Relaxed point defects in La2GaN3 (C2/c)

Each is one defect in a periodic cell, named by the atoms that it adds and removes. Nearby atoms may have rearranged, and its site needn't be the most stable one. Unless it was free, the lattice is the bulk crystal's, which may come from another functional.

N in place of one Ga atom (Ga11La24N37, charge -1, atomic moments summing to 0.7 μB), loosely relaxed in r2SCAN:
72
Lattice="-8.5699 -5.4662 -0.004 -8.5699 5.4662 -0.004 0.7349 0 -11.9702" pbc="T T T"
N -9.496 1.099 -11.689
N -3.652 1.11 -11.683
N -6.611 -4.363 -11.625
La -9.175 -4.287 -11.113
La -12.149 1.168 -11.103
La -6.381 1.153 -10.968
N -3.27 -1.951 -10.465
N -8.872 -1.868 -10.403
N -5.984 3.544 -10.442
La -12.096 -2.255 -10.193
La -9.398 3.242 -10.188
Ga -3.521 -0.002 -10.06
La -6.449 -2.088 -9.965
Ga -14.964 -0.002 -10.039
Ga -9.254 0.06 -10.024
N -2.172 1.082 -9.072
N -8.125 1.361 -9.076
N -10.894 -0.044 -9.026
N -5.094 0.018 -8.978
N -13.72 1.082 -9.01
N -7.966 5.214 -8.964
Ga -12.494 -0.052 -7.974
Ga -1.013 -0.049 -7.957
La -6.724 3.131 -7.945
La -9.497 -2.284 -7.796
La -3.955 -2.227 -7.832
N -12.793 -1.979 -7.603
N -10.099 3.552 -7.554
N -7.168 -2.276 -7.483
La -3.751 1.127 -7.016
La -9.763 1.16 -7.017
La -6.713 -4.474 -6.905
N -7.355 1.021 -6.515
N -9.489 -4.431 -6.342
N -12.357 1.052 -6.35
N -6.182 1.112 -6.287
N -9.847 -1.142 -5.667
N -4.207 -1.145 -5.655
N -7.007 4.26 -5.602
La -6.812 -1.296 -5.28
La -12.474 -1.219 -5.131
La -9.594 4.257 -5.119
N -3.571 1.91 -4.479
N -6.457 -3.562 -4.432
N -9.249 1.899 -4.443
La -9.672 -3.242 -4.212
La -12.57 2.232 -4.212
Ga -9.62 -0.01 -4.079
Ga -3.969 -0.001 -4.084
Ga -15.356 -0.01 -4.041
La -6.832 2.316 -3.95
N -8.388 -5.452 -3.002
N -14.105 -1.112 -2.982
N -8.367 -1.097 -3.021
N -2.694 -1.084 -3.021
N -11.248 0.069 -3.041
N -5.523 0.19 -2.972
Ga -12.837 0.005 -1.965
Ga -7.137 0.016 -1.951
Ga -1.431 0.003 -1.971
La -7.112 -3.192 -1.775
La -9.98 2.26 -1.816
La -4.145 2.252 -1.806
N -10.264 -3.517 -1.585
N -13.208 1.93 -1.596
N -7.511 1.963 -1.559
La -9.975 -1.118 -0.904
La -4.323 -1.138 -0.92
La -7.153 4.313 -0.869
N -12.618 -1.105 -0.363
N -9.797 4.38 -0.366
N -6.94 -1.068 -0.34

N in place of one Ga atom (Ga11La24N37, charge -3, atomic moments summing to 0.7 μB), loosely relaxed in r2SCAN:
72
Lattice="-8.5699 -5.4662 -0.004 -8.5699 5.4662 -0.004 0.7349 0 -11.9702" pbc="T T T"
N -9.562 1.062 -11.736
N -3.62 1.099 -11.705
N -6.583 -4.384 -11.649
La -9.157 -4.289 -11.103
La -12.14 1.156 -11.108
La -6.402 1.14 -10.971
N -3.246 -1.975 -10.469
N -6 3.511 -10.458
N -8.883 -1.878 -10.415
La -12.132 -2.273 -10.209
La -9.352 3.239 -10.179
Ga -3.511 -0.021 -10.078
Ga -9.269 0.055 -10.057
Ga -14.96 -0.039 -10.046
La -6.453 -2.101 -9.934
N -8.141 1.366 -9.169
N -2.192 1.072 -9.074
N -10.883 -0.056 -9.031
N -5.102 -0.035 -9.032
N -13.715 1.056 -9.02
N -7.981 5.253 -9.001
Ga -12.475 -0.061 -7.967
Ga -1.013 -0.043 -7.962
La -9.53 -2.31 -7.822
La -3.868 -2.291 -7.839
La -6.734 3.004 -7.815
N -12.758 -1.98 -7.617
N -10.055 3.542 -7.576
N -7.19 -2.267 -7.526
La -9.654 1.119 -7.002
La -3.849 1.098 -7.004
La -6.735 -4.47 -6.917
N -9.445 -4.426 -6.355
N -12.385 1.041 -6.346
N -7.396 1.141 -6.284
N -6.083 1.169 -6.207
N -9.861 -1.136 -5.686
N -4.076 -1.184 -5.644
N -7.02 4.276 -5.627
La -6.777 -1.141 -5.433
La -12.489 -1.253 -5.133
La -9.69 4.272 -5.114
N -6.474 -3.562 -4.455
N -3.472 1.899 -4.452
N -9.464 1.957 -4.354
La -9.588 -3.209 -4.236
La -12.596 2.214 -4.232
Ga -15.373 -0.009 -4.066
Ga -9.655 0.006 -4.086
Ga -3.962 0.009 -4.071
La -6.933 2.299 -4.048
N -8.356 -1.044 -3.056
N -14.132 -1.123 -3.004
N -2.719 -1.067 -2.971
N -11.279 -0.073 -3.043
N 0.161 -0.011 -3.029
N -5.487 0.236 -2.933
Ga -12.864 -0.014 -1.978
Ga -7.128 0.028 -1.961
Ga -1.423 0.014 -1.969
La -4.141 2.258 -1.858
La -7.098 -3.189 -1.788
La -10.014 2.278 -1.827
N -10.225 -3.51 -1.586
N -13.201 1.916 -1.611
N -7.543 1.948 -1.559
La -9.98 -1.119 -0.931
La -4.333 -1.131 -0.925
La -7.16 4.278 -0.887
N -12.668 -1.117 -0.368
N -6.934 -1.093 -0.367
N -9.774 4.385 -0.37

N in place of one Ga atom (Ga11La24N37, charge -5, atomic moments summing to 0.6 μB), loosely relaxed in r2SCAN:
72
Lattice="-8.5699 -5.4662 -0.004 -8.5699 5.4662 -0.004 0.7349 0 -11.9702" pbc="T T T"
N -9.625 1.014 -11.785
N -3.484 1.094 -11.697
N -6.573 -4.391 -11.647
La -9.205 -4.282 -11.08
La -12.131 1.169 -11.109
La -6.408 1.13 -10.953
N -3.185 -2.002 -10.453
N -5.997 3.533 -10.463
N -8.929 -1.906 -10.445
La -12.154 -2.261 -10.176
La -9.298 3.26 -10.185
Ga -3.483 -0.057 -10.088
Ga -9.308 0.032 -10.09
Ga -14.959 -0.027 -10.025
La -6.453 -2.118 -9.904
N -8.193 1.408 -9.328
N -5.146 -0.126 -9.213
N -10.855 -0.093 -8.989
N -2.265 1.039 -8.997
N -13.691 1.071 -9.026
N -8.027 5.319 -9.027
Ga -12.448 -0.035 -7.942
Ga -1.055 -0.039 -7.908
La -9.599 -2.37 -7.796
La -3.724 -2.341 -7.791
La -6.783 3.104 -7.726
N -7.281 -2.335 -7.588
N -12.843 -1.933 -7.596
N -9.935 3.493 -7.526
N -6.74 0.66 -7.127
La -4.354 1.005 -7.084
La -9.221 1.071 -6.994
La -6.73 -4.456 -6.906
N -9.365 -4.436 -6.303
N -12.426 1.063 -6.322
N -6.742 1.318 -5.915
N -9.774 -1.106 -5.686
N -4.196 -1.148 -5.651
N -7.061 4.351 -5.577
La -6.814 -1.144 -5.44
La -12.477 -1.268 -5.137
La -9.656 4.294 -5.094
N -6.465 -3.527 -4.417
N -3.488 1.923 -4.411
N -9.45 1.973 -4.335
La -9.595 -3.209 -4.233
La -12.603 2.234 -4.234
Ga -9.64 0.034 -4.078
Ga -3.981 0.043 -4.076
Ga -15.368 0.039 -4.043
La -6.908 2.352 -3.999
N -8.388 -5.428 -2.991
N -14.112 -1.064 -2.993
N -8.351 -1.024 -3.034
N -2.705 -1.042 -3.002
N -11.266 -0.098 -3.043
N -5.421 0.247 -2.806
Ga -12.845 0.002 -1.964
Ga -1.419 0.033 -1.968
Ga -7.122 0.042 -1.94
La -7.105 -3.177 -1.774
La -10.022 2.274 -1.826
La -4.121 2.272 -1.845
N -10.215 -3.493 -1.592
N -13.177 1.931 -1.605
N -7.56 1.945 -1.48
La -9.958 -1.124 -0.941
La -4.31 -1.13 -0.936
La -7.15 4.299 -0.871
N -6.939 -1.107 -0.368
N -9.775 4.389 -0.395
N -12.7 -1.117 -0.35

La in place of one N atom (Ga12La25N35, charge +2), relaxed in r2SCAN:
72
Lattice="-8.5699 -5.4662 -0.004 -8.5699 5.4662 -0.004 0.7349 0 -11.9702" pbc="T T T"
N -6.61 -4.352 -11.665
N -3.566 1.096 -11.663
N -9.448 1.066 -11.611
La -9.415 -4.397 -11.403
La -12.059 1.077 -11.065
La -6.458 1.167 -11.088
N -6.062 3.453 -10.476
La -5.879 -2.119 -10.392
N -8.958 -1.947 -10.43
N -3.245 -1.934 -10.439
La -12.188 -2.297 -10.233
La -9.316 3.181 -10.176
Ga -15.047 -0.118 -10.082
Ga -9.27 -0.059 -9.977
Ga -3.481 0.008 -10.023
La -8.019 -3.546 -8.978
N -5.132 -0.014 -9.024
N -13.796 1.095 -9.03
N -8.022 1.076 -8.982
N -10.911 -0.021 -8.949
N -2.255 1.106 -8.929
Ga -6.77 -0.057 -7.99
Ga -1.003 -0.118 -7.893
Ga -12.559 0.006 -7.944
La -6.715 3.183 -7.786
La -3.858 -2.295 -7.73
La -10.159 -2.119 -7.571
N -12.794 -1.935 -7.523
N -7.058 -1.948 -7.533
N -9.979 3.455 -7.487
La -3.983 1.079 -6.9
La -9.584 1.168 -6.875
La -6.609 -4.393 -6.555
N -6.59 1.069 -6.357
N -9.397 -4.343 -6.318
N -12.463 1.094 -6.304
N -4.172 -1.117 -5.664
N -9.957 -1.079 -5.577
N -6.873 4.317 -5.585
La -6.74 -1.158 -5.113
La -9.607 4.303 -5.092
La -12.538 -1.173 -5.019
N -3.584 1.93 -4.466
N -9.299 1.91 -4.437
N -6.398 -3.606 -4.347
La -9.679 -3.222 -4.161
La -6.847 2.204 -4.179
Ga -3.926 0.013 -4.084
La -12.484 2.245 -4.141
Ga -9.653 0.003 -4.005
Ga -15.33 -0.078 -3.935
N -2.678 -1.135 -3.091
N -8.386 -5.463 -3.002
N -8.381 -1.111 -2.998
N -11.243 0.076 -2.95
N -5.524 0.095 -3.047
N -14.09 -1.138 -2.904
Ga -1.436 -0.078 -2.058
Ga -7.112 0.002 -1.99
Ga -12.841 0.013 -1.912
La -4.278 2.243 -1.854
La -7.084 -3.222 -1.833
La -9.922 2.203 -1.816
N -10.366 -3.607 -1.646
N -7.475 1.909 -1.559
N -13.173 1.932 -1.541
La -4.227 -1.174 -0.976
La -10.032 -1.162 -0.884
La -7.159 4.298 -0.906
N -6.802 -1.079 -0.417
N -9.894 4.316 -0.409
N -12.596 -1.116 -0.329

La in place of one N atom (Ga12La25N35, charge +4), loosely relaxed in r2SCAN:
72
Lattice="-8.5699 -5.4662 -0.004 -8.5699 5.4662 -0.004 0.7349 0 -11.9702" pbc="T T T"
N -3.594 1.113 -11.667
N -9.487 1.068 -11.604
N -6.794 -4.351 -11.533
La -9.414 -4.385 -11.392
La -12.018 1.054 -11.076
La -6.467 1.155 -11.085
N -3.278 -1.956 -10.455
La -5.756 -2.141 -10.43
N -9.051 -1.909 -10.428
N -6.163 3.49 -10.401
La -12.205 -2.32 -10.272
La -9.341 3.147 -10.202
Ga -3.474 -0.007 -10.051
Ga -15.057 -0.11 -10.045
Ga -9.291 -0.038 -9.96
N -5.119 0.023 -9.057
La -8.019 -3.29 -8.982
N -13.878 1.003 -8.964
N -2.157 1.007 -9.003
N -8.016 1.074 -8.985
N -10.912 0.02 -8.909
Ga -6.742 -0.037 -8.007
Ga -0.979 -0.11 -7.923
Ga -12.56 -0.009 -7.916
La -6.69 3.149 -7.762
La -3.83 -2.321 -7.695
N -9.87 3.491 -7.565
La -10.28 -2.144 -7.534
N -12.754 -1.957 -7.508
N -6.974 -1.909 -7.539
La -4.015 1.05 -6.89
La -9.561 1.153 -6.881
La -6.619 -4.383 -6.572
N -9.241 -4.352 -6.432
N -6.551 1.069 -6.363
N -12.445 1.111 -6.299
N -4.131 -1.124 -5.68
N -9.954 -1.076 -5.585
N -6.856 4.322 -5.588
La -6.73 -1.157 -5.096
La -9.574 4.293 -5.085
La -12.545 -1.175 -4.991
N -3.525 1.906 -4.503
N -9.289 1.914 -4.446
N -6.421 -3.586 -4.316
La -9.647 -3.225 -4.171
La -6.843 2.21 -4.164
Ga -3.902 0.002 -4.087
La -12.503 2.236 -4.123
Ga -9.659 0.006 -4.006
Ga -15.325 -0.067 -3.935
N -2.671 -1.154 -3.09
N -5.511 0.09 -3.05
N -8.384 -1.107 -2.997
N -8.386 5.437 -3
N -14.1 -1.153 -2.903
N -11.258 0.084 -2.945
Ga -1.444 -0.068 -2.059
Ga -7.109 0.006 -1.989
Ga -12.867 0.002 -1.907
La -4.269 2.236 -1.869
La -7.12 -3.224 -1.825
La -9.926 2.209 -1.834
N -10.351 -3.588 -1.68
N -13.244 1.907 -1.496
N -7.481 1.914 -1.55
La -4.224 -1.176 -1.002
La -10.039 -1.158 -0.9
La -7.199 4.291 -0.911
N -6.811 -1.076 -0.41
N -9.908 4.322 -0.407
N -12.634 -1.121 -0.313

La in place of one N atom (Ga12La25N35, charge +6), relaxed in r2SCAN:
72
Lattice="-8.5699 -5.4662 -0.004 -8.5699 5.4662 -0.004 0.7349 0 -11.9702" pbc="T T T"
N -6.442 -4.407 -11.658
N -3.78 1.162 -11.682
La -6.327 1.195 -11.453
N -9.03 1.102 -11.318
La -9.39 -4.25 -11.059
La -12.448 1.354 -11.115
Ga -10.162 -0.371 -10.627
N -8.884 -1.853 -10.378
N -3.321 -1.871 -10.425
La -9.405 3.328 -10.353
N -6.293 3.485 -10.351
La -6.491 -2.31 -10.188
La -12.439 -2.329 -10.088
Ga -3.711 0.007 -10.056
Ga -15.029 -0.037 -10.009
N -5.473 0.106 -9.179
N -8.023 -5.115 -8.993
La -8.024 0.384 -8.997
N -13.667 1.013 -8.955
N -2.378 1.013 -9.027
N -10.573 0.104 -8.802
Ga -1.015 -0.037 -7.975
La -3.606 -2.327 -7.888
Ga -12.336 0.007 -7.926
La -9.553 -2.311 -7.793
N -12.725 -1.871 -7.554
N -7.157 -1.858 -7.603
La -6.638 3.324 -7.632
N -9.752 3.487 -7.627
Ga -5.886 -0.371 -7.356
La -6.654 -4.254 -6.922
La -3.595 1.351 -6.867
N -7.012 1.102 -6.658
La -9.712 1.195 -6.53
N -9.6 -4.407 -6.324
N -12.262 1.16 -6.299
N -4.452 -0.884 -5.993
N -9.845 -1.129 -5.586
N -6.821 4.404 -5.562
La -9.462 4.361 -5.055
La -7.02 -1.252 -4.998
La -12.497 -1.08 -5.015
N -6.429 -3.514 -4.384
N -3.672 2.008 -4.44
N -9.284 1.896 -4.301
La -9.748 -3.242 -4.168
Ga -4.022 0.087 -4.196
La -12.608 2.369 -4.193
La -6.774 2.218 -4.117
Ga -9.663 -0.054 -3.954
Ga -15.281 0.039 -3.971
N -2.715 -1.014 -3.226
N -5.596 0.016 -3.162
N -8.391 -1.196 -3.006
N -8.388 5.459 -3.005
N -11.183 0.032 -2.859
N -14.062 -1.018 -2.781
Ga -7.114 -0.056 -2.063
Ga -1.494 0.042 -2.037
La -10.001 2.223 -1.903
La -7.03 -3.241 -1.844
Ga -12.753 0.088 -1.817
La -4.169 2.366 -1.819
N -7.493 1.891 -1.715
N -10.346 -3.51 -1.628
N -13.107 2.008 -1.571
La -9.759 -1.248 -1.015
La -4.284 -1.079 -0.996
La -7.316 4.364 -0.959
N -6.935 -1.129 -0.428
N -9.96 4.407 -0.447
N -12.324 -0.883 -0.021

La in place of one N atom (Ga12La25N35, charge -2), relaxed in r2SCAN:
72
Lattice="-8.5699 -5.4662 -0.004 -8.5699 5.4662 -0.004 0.7349 0 -11.9702" pbc="T T T"
N -6.754 -4.453 -11.726
N -9.415 1.042 -11.641
N -3.889 1.059 -11.558
La -6.481 1.092 -11.226
La -9.219 -4.255 -10.951
La -11.941 1.052 -11.04
N -6.151 3.545 -10.557
La -6.015 -2.443 -10.539
N -3.21 -2.008 -10.489
N -8.707 -1.897 -10.399
La -9.261 3.196 -10.156
La -12.412 -2.341 -10.104
Ga -15.041 -0.039 -10.104
Ga -9.215 -0.055 -9.986
Ga -3.642 -0.126 -9.98
N -13.725 0.932 -9.053
N -8.108 5.234 -9.08
N -2.414 0.978 -8.953
N -7.942 1.062 -9.02
N -5.193 -0.671 -8.857
N -10.814 0.087 -8.927
Ga -6.129 0.937 -8.333
La -7.378 -1.637 -8.085
Ga -12.458 0.021 -7.894
Ga -1.086 -0.047 -7.926
La -3.719 -2.355 -7.73
La -6.7 3.527 -7.733
La -10.036 -2.21 -7.631
N -12.66 -1.881 -7.474
N -9.848 3.479 -7.5
La -6.964 -4.213 -6.859
La -9.393 1.104 -6.887
La -3.851 1.141 -6.738
N -9.581 -4.458 -6.278
N -12.392 1.133 -6.283
N -6.523 1.206 -6.348
N -4.019 -1.098 -5.607
N -6.944 4.441 -5.585
N -10.092 -1.081 -5.512
La -6.738 -1.088 -5.209
La -9.635 4.282 -5.063
La -12.504 -1.092 -5.039
N -6.468 -3.509 -4.352
N -9.232 1.914 -4.413
N -3.582 1.958 -4.349
La -9.684 -3.182 -4.176
La -12.602 2.273 -4.18
La -6.775 2.274 -4.212
Ga -15.365 0.038 -4.005
Ga -9.673 0.024 -4.003
Ga -3.901 0.015 -3.994
N -5.58 0.085 -3.112
N -8.431 -5.397 -2.991
N -8.421 -1.131 -3.015
N -2.685 -1.088 -2.949
N -14.105 -1.05 -2.933
N -11.233 0.203 -2.9
Ga -7.149 -0.005 -2.053
La -7.109 -3.213 -1.922
Ga -12.845 0.021 -1.894
Ga -1.441 0.033 -1.892
La -9.97 2.248 -1.832
La -4.251 2.252 -1.753
N -7.508 1.905 -1.594
N -10.387 -3.528 -1.532
N -13.218 1.94 -1.502
La -9.982 -1.191 -0.864
La -4.249 -1.177 -0.89
La -7.211 4.316 -0.931
N -6.888 -1.102 -0.487
N -12.593 -1.156 -0.323
N -9.874 4.354 -0.325

La in place of one N atom (Ga12La25N35, charge -4), loosely relaxed in r2SCAN:
72
Lattice="-8.5699 -5.4662 -0.004 -8.5699 5.4662 -0.004 0.7349 0 -11.9702" pbc="T T T"
N -6.626 -4.406 -11.676
N -9.537 1.094 -11.715
N -3.752 1.14 -11.612
La -12.114 1.143 -11.119
La -6.408 1.204 -11.08
La -9.2 -4.27 -11.035
N -3.296 -1.918 -10.455
N -6.02 3.539 -10.485
N -9.085 -1.869 -10.395
La -6.306 -2.262 -10.345
La -12.147 -2.267 -10.154
La -9.323 3.251 -10.243
Ga -14.97 -0.017 -10.041
Ga -3.625 -0.024 -10.008
Ga -9.301 0.065 -10.028
N -8.069 1.406 -9.198
N -8.099 5.279 -9.184
N -5.295 0.111 -8.997
N -13.702 1.021 -9.002
N -2.323 0.999 -8.958
N -10.842 0.265 -8.918
Ga -7.053 0.284 -8.028
Ga -12.474 -0.064 -7.926
Ga -0.979 0.003 -7.935
La -11.794 2.898 -7.907
La -9.483 -2.275 -7.767
La -6.842 3.325 -7.783
La -5.892 -2.058 -7.578
N -12.747 -1.947 -7.59
N -9.63 3.562 -7.447
La -4.051 1.115 -6.956
La -9.534 1.056 -6.748
La -6.806 -4.427 -6.646
N -6.649 1.386 -6.396
N -9.393 -4.385 -6.328
N -12.255 0.975 -6.26
N -4.051 -1.119 -5.71
N -9.848 -1.168 -5.578
N -7.039 4.32 -5.525
La -12.443 -1.18 -5.1
La -6.897 -1.097 -5.064
La -9.619 4.292 -5.056
N -9.391 1.931 -4.369
N -3.596 1.909 -4.439
La -12.673 2.282 -4.285
N -6.503 -3.648 -4.207
La -9.67 -3.228 -4.218
La -6.834 2.217 -4.226
Ga -3.943 0.004 -4.079
Ga -9.646 -0.005 -3.995
Ga -15.366 -0.087 -3.917
N -2.717 -1.075 -2.984
N -11.257 -0.007 -2.971
N -5.515 0.108 -2.955
N -14.085 -1.163 -2.932
N -8.402 -1.102 -2.949
N -8.422 5.397 -2.923
Ga -7.156 0.043 -1.956
La -7.136 -3.225 -1.854
Ga -12.857 0.01 -1.95
Ga -1.468 0.016 -1.927
La -10.02 2.273 -1.866
La -4.22 2.25 -1.83
N -10.337 -3.532 -1.571
N -13.193 1.93 -1.574
N -7.536 1.937 -1.565
La -4.333 -1.154 -0.911
La -10.036 -1.145 -0.88
La -7.161 4.29 -0.895
N -6.92 -1.065 -0.382
N -12.647 -1.1 -0.333
N -9.863 4.372 -0.348

La in place of one N atom (Ga12La25N35, charge +3, atomic moments summing to 0.7 μB), relaxed in r2SCAN:
72
Lattice="-8.5699 -5.4662 -0.004 -8.5699 5.4662 -0.004 0.7349 0 -11.9702" pbc="T T T"
N -3.577 1.103 -11.664
N -6.706 -4.353 -11.611
N -9.468 1.07 -11.606
La -9.41 -4.389 -11.398
La -12.037 1.064 -11.071
La -6.464 1.164 -11.089
La -5.81 -2.128 -10.415
N -8.998 -1.926 -10.429
N -3.267 -1.947 -10.447
N -6.114 3.475 -10.439
La -12.199 -2.308 -10.255
La -9.333 3.165 -10.189
Ga -15.054 -0.109 -10.07
Ga -9.279 -0.048 -9.968
Ga -3.477 0 -10.036
La -8.016 -3.41 -8.98
N -5.126 0.005 -9.039
N -13.841 1.043 -8.998
N -2.2 1.05 -8.966
N -8.019 1.078 -8.983
N -10.912 -0.003 -8.931
Ga -6.757 -0.046 -7.999
Ga -0.987 -0.108 -7.901
Ga -12.56 -0.003 -7.93
La -6.702 3.167 -7.773
La -3.843 -2.309 -7.71
La -10.227 -2.133 -7.55
N -12.77 -1.948 -7.516
N -7.018 -1.928 -7.537
N -9.924 3.478 -7.526
La -4.001 1.064 -6.894
La -9.575 1.164 -6.878
La -6.62 -4.391 -6.564
N -9.318 -4.348 -6.361
N -6.568 1.07 -6.361
N -12.455 1.101 -6.303
N -4.154 -1.122 -5.671
N -9.956 -1.077 -5.583
N -6.864 4.318 -5.586
La -6.735 -1.159 -5.105
La -9.591 4.298 -5.087
La -12.542 -1.174 -5.004
N -3.557 1.918 -4.483
N -9.293 1.91 -4.44
N -6.409 -3.597 -4.332
La -9.664 -3.225 -4.165
La -6.844 2.205 -4.171
Ga -3.914 0.007 -4.086
La -12.495 2.239 -4.135
Ga -9.656 0.003 -4.006
Ga -15.327 -0.074 -3.935
N -2.675 -1.145 -3.09
N -8.383 -1.111 -2.997
N -5.519 0.091 -3.05
N -8.386 5.457 -3.001
N -14.095 -1.147 -2.903
N -11.25 0.079 -2.948
Ga -1.44 -0.073 -2.059
Ga -7.111 0.003 -1.99
Ga -12.854 0.007 -1.91
La -4.271 2.239 -1.859
La -7.1 -3.225 -1.83
La -9.925 2.206 -1.823
N -10.359 -3.597 -1.663
N -7.48 1.91 -1.556
N -13.206 1.919 -1.519
La -4.224 -1.175 -0.989
La -10.037 -1.16 -0.892
La -7.178 4.295 -0.91
N -6.805 -1.076 -0.413
N -9.903 4.319 -0.407
N -12.613 -1.118 -0.321

La in place of one N atom (Ga12La25N35, charge +5, atomic moments summing to 0.5 μB), relaxed in r2SCAN:
72
Lattice="-8.5699 -5.4662 -0.004 -8.5699 5.4662 -0.004 0.7349 0 -11.9702" pbc="T T T"
N -3.59 1.117 -11.669
N -9.481 1.074 -11.595
N -6.812 -4.352 -11.531
La -9.435 -4.373 -11.442
La -11.968 1.074 -11.087
La -6.468 1.16 -11.086
N -3.286 -1.961 -10.456
La -5.785 -2.126 -10.429
N -9.009 -1.913 -10.39
N -6.175 3.502 -10.39
La -12.185 -2.321 -10.273
La -9.347 3.162 -10.209
Ga -14.892 -0.098 -10.143
Ga -3.484 -0.018 -10.063
Ga -9.279 -0.037 -9.948
N -5.127 0.025 -9.063
La -8.018 -3.361 -8.985
N -2.125 0.978 -9.044
N -8.016 1.097 -8.986
N -10.905 0.024 -8.902
N -13.909 0.976 -8.921
Ga -6.756 -0.037 -8.02
Ga -12.55 -0.019 -7.902
Ga -1.142 -0.1 -7.824
La -6.683 3.163 -7.756
La -3.847 -2.325 -7.692
N -7.025 -1.913 -7.579
N -9.859 3.501 -7.574
La -10.249 -2.128 -7.533
N -12.747 -1.962 -7.509
La -4.065 1.071 -6.879
La -9.559 1.158 -6.88
La -6.6 -4.372 -6.526
N -9.225 -4.354 -6.433
N -6.558 1.075 -6.373
N -12.446 1.114 -6.295
N -4.154 -1.127 -5.687
N -9.942 -1.069 -5.585
N -6.844 4.33 -5.585
La -6.741 -1.149 -5.097
La -9.55 4.275 -5.051
La -12.536 -1.173 -4.985
N -3.532 1.904 -4.505
N -9.285 1.912 -4.438
N -6.414 -3.586 -4.3
La -9.66 -3.221 -4.16
La -6.833 2.205 -4.16
Ga -3.905 -0.002 -4.093
La -12.496 2.239 -4.118
Ga -9.655 0.004 -4.001
Ga -15.317 -0.073 -3.924
N -2.673 -1.158 -3.099
N -5.519 0.082 -3.06
N -8.384 -1.117 -2.995
N -8.386 5.43 -3.001
N -14.098 -1.158 -2.895
N -11.251 0.073 -2.936
Ga -1.451 -0.074 -2.072
Ga -7.113 0.005 -1.993
Ga -12.865 -0.002 -1.901
La -4.275 2.24 -1.876
La -7.108 -3.219 -1.836
La -9.935 2.203 -1.837
N -10.358 -3.589 -1.697
N -7.484 1.913 -1.556
N -13.236 1.904 -1.495
La -4.233 -1.173 -1.01
La -10.03 -1.149 -0.899
La -7.222 4.275 -0.945
N -6.821 -1.069 -0.409
N -9.919 4.328 -0.411
N -12.615 -1.123 -0.305

La in place of one N atom (Ga12La25N35, charge -1, atomic moments summing to 0.7 μB), loosely relaxed in r2SCAN:
72
Lattice="-8.5699 -5.4662 -0.004 -8.5699 5.4662 -0.004 0.7349 0 -11.9702" pbc="T T T"
N -6.746 -4.443 -11.728
N -9.406 1.033 -11.651
N -3.906 1.05 -11.56
La -6.505 1.103 -11.234
La -9.239 -4.262 -10.952
La -11.96 1.051 -11.042
N -6.17 3.55 -10.564
La -6.059 -2.438 -10.515
N -3.226 -2.011 -10.48
N -8.759 -1.919 -10.321
La -9.269 3.201 -10.166
La -12.441 -2.346 -10.128
Ga -15.053 -0.033 -10.107
Ga -9.231 -0.053 -9.993
Ga -3.657 -0.126 -9.975
N -8.122 5.244 -9.088
N -13.743 0.934 -9.039
N -7.944 1.045 -9.014
N -10.823 0.11 -8.929
N -2.427 0.981 -8.948
N -5.206 -0.662 -8.821
Ga -6.116 0.979 -8.351
La -7.385 -1.55 -8.042
Ga -12.46 0.018 -7.895
Ga -1.09 -0.042 -7.924
La -3.711 -2.358 -7.732
La -10.101 -2.245 -7.693
La -6.706 3.551 -7.732
N -12.649 -1.888 -7.471
N -9.849 3.491 -7.496
La -6.949 -4.18 -6.855
La -9.397 1.129 -6.908
La -3.875 1.112 -6.722
N -9.573 -4.44 -6.286
N -12.38 1.116 -6.276
N -6.516 1.195 -6.345
N -9.968 -1.078 -5.604
N -4.04 -1.117 -5.589
N -6.923 4.454 -5.592
La -6.709 -1.086 -5.086
La -9.633 4.294 -5.063
La -12.495 -1.103 -5.038
N -9.237 1.919 -4.42
N -3.579 1.948 -4.352
N -6.463 -3.491 -4.35
La -9.676 -3.193 -4.181
La -12.582 2.261 -4.173
La -6.78 2.291 -4.219
Ga -9.653 0.023 -4.036
Ga -3.885 0.006 -3.983
Ga -15.353 0.05 -4.011
N -5.558 0.054 -3.076
N -8.424 -5.378 -3.002
N -8.394 -1.122 -3.04
N -14.101 -1.052 -2.95
N -2.67 -1.098 -2.949
N -11.218 0.127 -2.934
Ga -7.146 -0.003 -2.035
La -7.091 -3.223 -1.907
Ga -12.834 0.008 -1.905
Ga -1.434 0.032 -1.897
La -9.965 2.243 -1.835
La -4.25 2.252 -1.764
N -7.502 1.906 -1.604
N -10.384 -3.531 -1.526
N -13.19 1.926 -1.511
La -9.987 -1.196 -0.877
La -4.239 -1.183 -0.881
La -7.209 4.313 -0.939
N -6.925 -1.114 -0.468
N -12.597 -1.159 -0.326
N -9.868 4.348 -0.331
